Relaxed crystal structures

Na3Co2AlO6 (P-3m1), relaxed in r2SCAN+U:
{"group": "P-3m1", "cell": {"a": 2.875, "c": 15.647}, "sites": [["Na", "1a", 0, 0, 0], ["Na", "2d", "1/3", "2/3", 0.3315], ["Co", "2d", "1/3", "2/3", 0.8342], ["Al", "1b", 0, 0, 0.5], ["O", "2c", 0, 0, 0.2293], ["O", "2d", "1/3", "2/3", 0.1023], ["O", "2d", "1/3", "2/3", 0.5638]]}

Na3Co2AlO6 (C2/m), relaxed in r2SCAN+U:
{"group": "C2/m", "cell": {"a": 4.973, "b": 8.611, "c": 5.482, "beta": 107.58}, "sites": [["Al", "2b", 0, 0.5, 0], ["Co", "4g", 0, 0.1666, 0], ["Na", "2c", 0, 0, 0.5], ["Na", "4h", 0, 0.3305, 0.5], ["O", "4i", 0.2334, 0, 0.1917], ["O", "8j", 0.2288, 0.3348, 0.191]]}

LaCoTeO6 (P-31c), relaxed in r2SCAN+U:
{"group": "P-31c", "cell": {"a": 5.054, "c": 10.527}, "sites": [["La", "2b", 0, 0, 0], ["Co", "2c", "1/3", "2/3", 0.25], ["Te", "2d", "2/3", "1/3", 0.25], ["O", "12i", 0.0019, 0.3735, 0.1479]]}

SrSmCoO4 (I4mm), relaxed in r2SCANh:
{"group": "I4mm", "cell": {"a": 3.739, "c": 12.061}, "sites": [["Sr", "2a", 0, 0, 0], ["Sm", "2a", 0, 0, 0.2796], ["Co", "2a", 0, 0, 0.6384], ["O", "2a", 0, 0, 0.4735], ["O", "2a", 0, 0, 0.8005], ["O", "4b", 0, 0.5, 0.1518]]}
